Relaxed structures: amorphous Sb13Te82Se5

A learned potential made each cell by melting and quenching, and DFT then relaxed it at 0 K.

A cell of the glass, with its volume free (Sb14Se5Te85), relaxed in r2SCAN+rVV10:
104
Lattice="15.5757 0 0 0 15.5757 0 0 0 15.5757" pbc="T T T"
Te 12.088 0.794 0.075
Te 8.512 2.105 0.074
Te 10.621 11.393 0.411
Te 1.961 1.905 0.525
Te 13.633 8.629 0.553
Te 4.977 14.289 0.716
Sb 10.774 8.408 0.857
Te 14.2 5.977 0.957
Te 12.996 12.232 1.682
Sb 4.574 1.98 1.795
Te 10.786 5.426 1.788
Te 9.075 14.618 1.917
Te 7.723 8.803 1.979
Te 2.093 5.696 2.062
Te 13.386 2.157 2.19
Te 8.02 5.727 2.212
Te 4.97 9.501 2.157
Te 15.506 14.427 2.352
Te 1.872 10.607 2.459
Te 8.66 11.915 2.514
Te 4.624 4.764 2.625
Te 7.54 2.784 2.912
Te 2.448 13.298 2.882
Te 10.749 2.426 3.098
Te 5.745 12.335 3.859
Te 0.86 2.096 3.974
Te 10.625 15.365 4.237
Te 3.444 1.048 4.351
Te 0.922 4.806 4.414
Te 11.991 11.947 4.441
Te 11.468 8.756 4.708
Te 6.289 14.842 5.006
Te 7.983 9.22 5.085
Te 11.166 5.964 5.239
Te 14.74 11.867 5.193
Te 14.833 14.707 5.216
Te 14.24 8.638 5.374
Sb 7.932 6.3 5.491
Se 5.327 6.861 5.698
Te 7.046 3.21 5.764
Te 3.813 10.495 5.753
Te 1.856 8.436 5.86
Sb 4.479 4.425 6.027
Te 8.639 14.359 6.373
Te 2.161 12.586 6.495
Te 13.708 2.607 6.906
Te 11.27 11.887 7.538
Te 14.311 5.245 7.615
Te 2.567 0.884 7.968
Te 7.99 9.422 8.01
Te 6.999 12.406 8.049
Sb 11.023 5.865 8.069
Te 2.448 6.764 8.101
Sb 11.115 9.003 8.055
Te 9.73 2.953 8.293
Te 14.074 8.567 8.298
Sb 14.145 11.715 8.307
Te 14.473 14.556 8.307
Sb 5.426 1.267 8.428
Te 8.234 6.467 8.412
Te 4.816 8.179 8.693
Te 11.795 15.084 8.791
Te 5.184 4.065 8.927
Se 1.411 11.739 8.856
Sb 12.297 2.277 9.315
Te 8.591 0.652 9.593
Sb 3.253 14.404 9.923
Te 2.363 3.441 9.972
Sb 14.558 5.483 10.484
Te 7.386 12.155 10.809
Se 5.094 0.437 10.874
Te 10.629 9.018 10.87
Te 15.197 2.842 11.085
Te 11.739 5.582 11.207
Te 2.296 6 11.246
Te 4.54 9.318 11.236
Te 10.049 11.726 11.278
Te 13.601 11.873 11.26
Te 13.977 9.088 11.635
Te 1.048 15.058 11.589
Se 8.422 4.604 11.988
Sb 0.991 12.141 12.032
Te 12.911 15.229 11.952
Te 1.158 9.071 12.143
Te 9.167 1.581 12.206
Te 6.861 8.284 12.394
Sb 5.943 4.521 12.642
Te 3.907 12.628 12.646
Te 10.434 14.794 13.122
Te 11.842 3.721 13.386
Te 2.798 2.666 13.591
Te 2.035 5.384 14.018
Se 10.141 7.661 14.035
Te 14.652 4.717 14.085
Te 3.071 14.844 14.216
Te 7.245 11.3 14.265
Te 5.975 2.305 14.443
Te 5.873 6.711 14.423
Te 14.416 15.471 14.384
Sb 9.504 5.093 14.56
Te 15.476 12.359 14.746
Te 7.361 14.104 14.848
Te 4.608 10.74 15.063
Te 1.39 9.983 15.246

A cell of the glass, with its volume free (Sb12Se5Te80), relaxed in r2SCAN+rVV10:
97
Lattice="15.1393 0 0 0 15.1393 0 0 0 15.1393" pbc="T T T"
Te 14.966 2.544 0.035
Te 8.318 1.163 0.194
Te 1.983 11.528 0.183
Te 12.741 9.073 0.419
Sb 11.147 12.825 0.386
Te 13.674 14.848 0.543
Se 5.355 3.522 0.631
Sb 5.036 6.148 0.673
Te 10.495 2.909 0.984
Sb 10.069 8.487 1.111
Te 6.283 11.786 1.107
Te 3.87 0.074 1.508
Te 12.936 4.673 1.581
Te 1.674 5.744 1.879
Se 9.933 14.303 2.149
Sb 11.985 0.843 2.52
Te 7.18 6.449 2.534
Te 1.061 8.299 2.479
Te 13.085 11.688 2.648
Te 3.456 12.036 2.565
Sb 6.903 3.369 2.766
Te 11.018 6.16 2.977
Te 4.001 9.17 2.988
Te 5.851 0.522 3.365
Te 0.132 2.05 3.639
Te 6.826 10.104 3.798
Te 4.507 3.654 4.279
Te 13.117 7.593 4.313
Te 11.515 9.997 4.292
Te 4.697 6.435 4.623
Te 12.726 13.766 4.737
Te 9.327 12.34 4.844
Te 0.276 14.733 4.831
Te 5.187 12.408 5.205
Te 11.642 3.108 5.325
Te 1.054 11.23 5.415
Te 14.319 3.814 5.682
Te 2.103 6.308 5.807
Te 8.571 0.247 5.886
Te 3.575 14.847 5.884
Sb 3.548 10.217 6.125
Te 8.352 6.75 6.162
Se 7.033 8.947 6.171
Te 7.963 2.99 6.267
Te 11.692 0.709 6.903
Te 10.888 7.841 6.859
Te 15.138 8.6 6.867
Te 8.99 11.217 7.354
Sb 4.92 2.683 7.515
Te 10.024 4.221 7.8
Te 13.03 10.157 7.932
Te 0.015 12.625 8.017
Te 14.083 1.522 8.222
Te 14.534 6.139 8.201
Se 5.333 5.153 8.305
Te 2.392 14.221 8.285
Te 2.181 2.915 8.414
Sb 2.662 5.684 8.531
Te 10.701 13.059 8.668
Sb 6.373 12.793 8.78
Te 3.589 11.182 8.909
Te 8.606 14.915 9.091
Te 9.957 8.248 9.496
Te 6.966 8.816 9.75
Te 4.136 8.654 9.944
Te 13.906 14.451 9.943
Te 6.133 1.927 10.04
Te 9.264 5.558 10.324
Te 12.308 5.153 10.728
Sb 13.119 8.913 10.809
Te 5.075 14.597 10.759
Te 0.605 7.88 10.934
Te 7.395 11.348 11.004
Te 1.486 0.992 11.448
Te 5.931 5.65 11.389
Te 14.986 4.33 11.464
Te 9.421 2.634 11.719
Se 2.43 12.327 11.744
Te 13.938 11.383 12.032
Te 7.975 14.331 11.994
Te 11.155 11.466 12.365
Sb 13.898 1.956 12.625
Te 3.426 4.987 12.743
Te 10.752 14.183 12.773
Te 3.404 2.218 13.158
Te 11.461 3.809 13.238
Te 12.657 7.252 13.399
Te 1.401 14.075 13.41
Te 0.898 9.076 13.476
Sb 4.199 11.326 13.548
Te 3.58 8.429 13.621
Te 7.403 3.177 13.654
Te 9.759 7.132 13.714
Te 6.693 7.212 13.678
Te 0.626 5.225 14.239
Te 5.5 14.165 14.692
Te 8.749 11.215 14.885

A cell of the glass, with its volume free (Sb14Se5Te84), relaxed in r2SCAN+rVV10:
103
Lattice="15.4234 0 0 0 15.4234 0 0 0 15.4234" pbc="T T T"
Te 12.885 10.409 0.144
Se 4.352 11.167 0.132
Te 12.587 1.266 0.21
Sb 12.814 13.739 0.239
Te 8.204 11.107 0.296
Te 11.093 5.506 0.512
Te 1.168 8.587 0.507
Te 1.009 2.174 1.451
Te 6.975 1.673 1.588
Te 13.745 5.386 1.623
Te 5.021 3.663 1.781
Se 10.677 13.323 1.986
Te 0.996 10.803 2.289
Sb 10.917 10.75 2.256
Te 14.587 14.291 2.578
Te 4.328 8.002 2.727
Sb 3.955 11.019 2.686
Te 11.138 1.656 2.818
Te 13.697 7.918 2.755
Te 7.989 5.287 2.862
Te 10.371 6.862 2.86
Sb 7.145 8.33 2.894
Te 7.246 11.348 3.007
Te 4.094 14.161 3.017
Te 1.291 5.935 3.49
Te 2.755 2.033 3.682
Te 13.688 1.441 3.987
Te 8.306 14.659 4.172
Se 12.648 10.959 4.343
Sb 12.532 13.551 4.389
Te 2.13 13.381 4.827
Te 3.284 4.814 5.075
Te 9.347 1.602 5.307
Sb 15.002 7.311 5.312
Te 13.671 4.149 5.416
Te 1.073 9.812 5.356
Sb 5.757 14.562 5.393
Te 1.195 0.695 5.585
Te 7.736 5.337 5.639
Te 5.302 1.964 5.834
Te 9.561 9.367 5.771
Te 6.853 8.073 5.981
Te 5.769 11.171 5.958
Te 3.966 7.185 6.537
Te 14.557 13.615 6.609
Sb 10.712 7.016 6.748
Te 11.472 3.715 7.101
Sb 11.406 0.714 7.296
Te 0.316 3.162 7.256
Te 10.423 13.119 7.467
Se 12.752 8.303 7.846
Sb 12.967 11.668 7.875
Te 0.78 6.048 8.045
Te 1.679 9.035 8.077
Te 7.548 14.812 8.333
Te 6.361 12.274 8.446
Te 5.229 1.334 8.62
Te 8.617 3.825 8.654
Te 3.333 13.603 8.666
Te 4.881 5.486 8.781
Te 8.641 10.01 8.923
Te 13.878 0.151 9.164
Te 9.111 6.966 9.215
Te 2.518 2.448 9.326
Te 13.489 6.33 9.408
Te 0.322 10.978 9.538
Te 9.903 1.544 9.622
Te 5.525 7.873 10.112
Te 1.933 15.308 10.343
Te 10.271 13.561 10.398
Te 13.025 12.916 10.478
Te 3.395 11.455 10.677
Te 6.381 3.87 11.03
Te 15.002 4.037 11.181
Te 12.258 10.064 11.192
Te 11.1 6.736 11.268
Te 1.596 6.042 11.442
Sb 14.835 8.37 11.594
Te 7.708 10.123 11.632
Te 13.104 1.243 11.657
Te 4.794 0.47 11.81
Te 5.925 12.226 11.835
Te 3.521 8.724 12.041
Te 7.19 6.226 12.285
Te 10.67 3.797 12.744
Te 7.478 0.234 12.805
Te 0.206 1.373 12.906
Te 4.484 3.033 13.073
Se 13.301 7.12 13.383
Te 10.597 13.396 13.44
Te 15.23 13.999 13.519
Te 0.957 10.037 13.552
Sb 10.79 10.578 13.605
Sb 14.292 4.764 13.955
Te 10.173 1.399 14.223
Te 8.383 4.58 14.304
Te 1.533 5.6 14.268
Te 5.42 5.377 15.007
Te 2.153 13.717 15.009
Te 2.816 0.991 15.154
Te 7.455 8.429 15.314
Sb 4.39 8.545 15.264
Te 6.549 14.971 15.317

A cell of the glass, with its volume free (Sb12Se5Te80), relaxed in r2SCAN+rVV10:
97
Lattice="15.1662 0 0 0 15.1662 0 0 0 15.1662" pbc="T T T"
Te 2.195 1.729 0.044
Te 10.887 4.187 0.242
Se 3.146 9.141 0.214
Sb 9.486 9.35 0.202
Te 0.823 13.631 0.213
Te 9.495 0.464 0.305
Te 3.762 4.14 0.266
Te 3.663 12.839 0.379
Te 12.369 8.181 0.53
Te 7.026 11.122 0.471
Te 13.055 14.207 0.517
Se 10.511 11.646 0.837
Sb 0.854 8.143 0.878
Sb 13.07 11.201 0.898
Te 14.029 3.988 1.404
Te 8.4 3.757 1.493
Te 5.403 2.605 2.028
Te 0.837 2.303 2.451
Te 7.797 6.314 2.457
Te 4.326 6.494 3.016
Te 3.299 0.037 3.077
Te 7.097 10.041 3.092
Te 12.663 7.392 3.234
Te 13.216 14.552 3.273
Te 1.548 6.848 3.352
Te 9.261 13.771 3.37
Te 11.156 1.297 3.481
Te 1.302 13.285 3.46
Sb 5.364 12.27 3.648
Te 12.549 3.705 3.78
Te 2.865 10.819 3.784
Te 7.144 0.25 4.037
Sb 11.825 9.935 4.277
Te 4.2 3.697 4.43
Te 9.024 6.019 4.983
Te 8.118 2.768 5.076
Te 4.028 8.341 5.212
Te 14.292 10.876 5.217
Sb 0.295 4.308 5.349
Te 3.345 1.142 5.635
Te 10.29 12.731 5.896
Te 6.528 9.155 6.22
Se 5.257 12.447 6.246
Te 13.711 6.253 6.424
Te 12.419 14.62 6.579
Te 10.782 8.76 6.669
Se 11.07 4 6.805
Te 2.676 5.1 6.802
Te 6.948 6.445 6.758
Te 0.33 8.883 6.87
Sb 6.012 14.831 6.903
Te 14.702 2.246 7.242
Te 6.323 3.189 7.269
Te 2.308 10.852 7.363
Sb 10.119 1.656 7.609
Te 10.933 10.98 8.334
Te 8.523 14.062 8.401
Te 1.887 14.46 8.444
Sb 12.918 4.042 8.641
Te 2.114 3.06 8.953
Sb 2.038 7.331 9.191
Te 13.713 11.408 9.217
Te 12.824 14.034 9.291
Te 8.163 2.972 9.36
Te 7.582 10.69 9.53
Te 4.514 14.888 9.459
Te 9.878 6.777 9.674
Se 11.649 1.832 9.758
Te 12.461 7.607 9.837
Te 1.504 12.004 9.841
Te 4.772 6.708 9.956
Te 4.871 10.118 10.027
Te 4.645 3.849 10.224
Te 0.681 5.186 10.467
Te 7.524 0.381 10.601
Te 0.792 1.143 11.003
Sb 8.137 8.459 11.278
Te 1.395 9.149 11.334
Te 13.997 6.808 12.22
Te 7.869 12.871 12.236
Te 12.77 4.249 12.381
Te 3.705 0.975 12.513
Te 10.629 13.385 12.461
Te 10.289 9.723 12.617
Te 14.97 13.187 12.72
Te 5.36 10.085 12.779
Te 10.512 0.935 12.879
Te 7.426 5.321 12.88
Te 4.128 13.2 12.876
Te 14.947 2.676 13.223
Sb 3.481 7.783 13.172
Te 13.762 10.73 13.361
Te 6.291 1.711 13.589
Te 9.908 6.188 13.745
Te 1.124 5.927 14.348
Te 7.092 14.416 14.667
Te 5.892 6.681 14.76

A cell of the glass, with its volume free (Sb14Se5Te84), relaxed in r2SCAN+rVV10:
103
Lattice="15.5384 0 0 0 15.5384 0 0 0 15.5384" pbc="T T T"
Te 2.878 0.483 0.039
Te 15.233 4.998 0.123
Te 6.752 7.466 0.197
Te 14.496 1.115 0.368
Sb 11.942 2.345 0.569
Te 2.999 5.869 0.57
Te 7.323 0.675 0.734
Te 10.803 11.144 0.817
Te 0.851 10.363 1.429
Te 3.556 9.737 1.924
Se 8.75 5.203 2.049
Sb 8.755 9.756 2.253
Te 4.626 12.682 2.316
Te 10.656 14.7 2.338
Te 3.884 1.522 2.532
Se 11.612 7.272 2.901
Te 12.627 11.244 2.935
Te 15.331 8.384 3.04
Te 6.022 15.211 3.023
Sb 6.747 4.001 3.232
Te 1.28 3.14 3.3
Te 14.45 4.779 3.349
Te 12.172 2.955 3.4
Te 2.814 5.791 3.399
Te 1.664 14.524 3.428
Te 15.044 0.78 3.509
Te 7.684 12.004 3.584
Te 9.468 1.373 3.752
Te 5.662 6.458 4.226
Sb 10.117 5.413 4.28
Sb 10.684 9.202 4.375
Te 0.328 12.39 4.646
Sb 11.828 13.59 4.59
Te 3.644 9.428 4.685
Se 8.111 3.489 5.354
Te 8.298 7.473 5.363
Te 9.535 12.243 5.687
Te 0.203 8.94 5.751
Te 4.447 11.879 5.9
Te 4.528 2.364 6.189
Te 10.601 0.757 6.306
Te 13.972 2.936 6.545
Te 13.026 5.771 6.532
Te 1.595 2.869 6.564
Te 1.806 5.675 6.576
Te 14.679 15.528 6.748
Te 13.154 9.038 6.949
Sb 1.829 12.014 7.026
Te 8.124 15.336 7.32
Sb 4.677 5.365 7.358
Te 2.327 14.764 7.621
Se 4.603 8.072 7.95
Te 13.324 11.719 8.011
Te 5.07 14.108 8.15
Te 7.734 5.455 8.444
Sb 7.494 8.329 8.512
Te 7.205 11.606 8.695
Te 11.539 5.421 8.815
Sb 4.748 1.59 8.93
Te 10.015 11.362 8.879
Te 10.477 8.611 9.019
Te 15.248 2.849 9.185
Te 11.308 15.063 9.18
Te 7.566 1.792 9.254
Te 0.089 5.702 9.334
Te 14.08 14.721 9.32
Te 0.881 8.738 9.362
Te 3.972 4.336 9.973
Te 11.134 2.032 10.326
Sb 3.541 8.319 10.35
Te 4.059 11.074 10.492
Te 1.248 11.653 10.547
Te 1.751 14.476 10.792
Te 13.62 11.596 10.916
Te 6.878 4.878 11.02
Te 13.404 5.452 11.088
Sb 13.443 8.612 11.182
Te 7.04 8.416 11.408
Te 7.434 11.193 11.499
Te 9.61 5.462 11.916
Te 5.07 15.024 11.93
Te 7.877 14.798 12.026
Te 1.016 2.727 12.157
Te 10.659 12.559 12.732
Te 0.464 5.397 12.949
Te 14.451 1.097 13.013
Te 10.98 1.407 13.03
Te 11.304 8.535 13.088
Te 15.375 8.608 13.298
Te 4.363 1.666 13.44
Te 8.36 2.16 13.568
Te 1.109 14.267 13.622
Te 14.282 11.603 14.042
Se 9.044 4.601 14.243
Te 4.912 8.952 14.253
Te 2.629 11.94 14.333
Te 12.575 13.859 14.258
Te 8.712 13.695 14.504
Te 6.761 11.142 14.591
Te 12.535 4.947 15.111
Sb 13.115 9.179 15.094
Sb 4.896 13.397 15.097
Te 5.498 5.013 15.389

A cell of the glass, with its volume free (Sb12Se5Te80), relaxed in r2SCAN+rVV10:
97
Lattice="15.0923 0 0 0 15.0923 0 0 0 15.0923" pbc="T T T"
Te 14.777 6.599 0.108
Sb 11.299 12.088 0.054
Te 8.855 5.891 0.226
Te 4.858 11.061 0.255
Te 1.196 13.737 0.381
Te 10.982 7.805 0.453
Te 9.202 10.035 0.716
Sb 1.493 2.645 1.03
Te 4.237 4.699 1.083
Se 13.091 10.718 1.345
Te 11.563 3.876 1.362
Te 6.975 12.343 1.603
Te 7.223 1.667 1.776
Te 10.759 14.172 1.885
Te 14.512 0.977 2.162
Se 3.593 1.51 2.194
Sb 3.037 14.048 2.523
Te 6.751 7.996 2.672
Te 1.449 4.825 2.869
Sb 14.12 12.525 3.036
Te 0.582 8.747 3.061
Te 2.729 10.752 3.184
Te 9.122 3.1 3.521
Te 13.194 6.886 3.546
Te 12.991 2.827 3.568
Sb 11.631 9.286 3.879
Te 7.575 14.45 3.988
Te 8.995 7.239 4.119
Sb 6.087 10.799 4.113
Te 11.701 13.217 4.328
Te 6.441 3.495 4.398
Te 4.756 7.104 4.445
Te 2.794 3.223 4.811
Te 1.217 14.241 4.754
Te 14.234 10.367 4.995
Se 8.499 11.048 5.095
Te 5.242 13.382 5.282
Se 10.56 4.638 5.543
Te 2.457 11.877 5.763
Te 14.339 6.214 5.978
Te 1.583 7.85 6.07
Te 8.12 1.02 6.319
Te 13.134 0.738 6.393
Te 6.339 5.4 6.449
Sb 8.421 8.869 6.481
Te 4.846 9.263 6.524
Te 11.272 8.747 6.674
Te 3.862 0.803 6.889
Te 2.169 4.608 7.215
Te 12.495 11.688 7.324
Te 9.387 13.918 7.469
Te 10.585 3.307 7.676
Te 13.514 2.996 7.943
Te 14.327 13.78 7.879
Te 1.995 2.117 8.531
Te 6.123 0.951 8.583
Te 5.179 11.554 8.591
Te 7.737 4.046 8.719
Te 1.931 7.616 8.942
Te 2.842 13.202 9.267
Te 8.531 6.72 9.365
Te 11.445 7.036 9.638
Te 5.594 7.046 9.739
Te 8.748 10.478 9.719
Te 9.555 0.078 9.923
Te 0.474 9.758 9.977
Sb 11.579 10.446 9.977
Te 14.131 5.71 10.41
Te 4.328 1.935 10.928
Te 0.61 14.729 10.902
Te 13.299 1.784 11.001
Te 4.771 10.146 11.01
Te 11.849 13.142 11.088
Te 10.882 3.331 11.163
Sb 2.297 11.527 11.55
Te 1.088 4.208 11.708
Te 5.896 13.491 11.73
Te 2.634 6.454 11.947
Sb 8.73 12.772 12.004
Sb 11.911 5.742 12.179
Te 5.919 5.837 12.224
Te 8.742 6.337 12.477
Te 14.003 11.902 12.515
Sb 15.044 8.056 12.61
Te 6.339 1.027 12.698
Te 2.324 0.815 12.759
Te 8.559 10.026 12.933
Te 12.49 9.562 12.952
Te 9.911 1.2 13.227
Te 12.667 0.82 13.678
Te 3.754 13.408 13.92
Te 5.528 8.367 14.004
Te 1.521 9.78 14.267
Se 8.823 14.131 14.327
Te 13.712 4.034 14.65
Te 6.605 3.683 14.885
Te 3.076 7.228 14.966
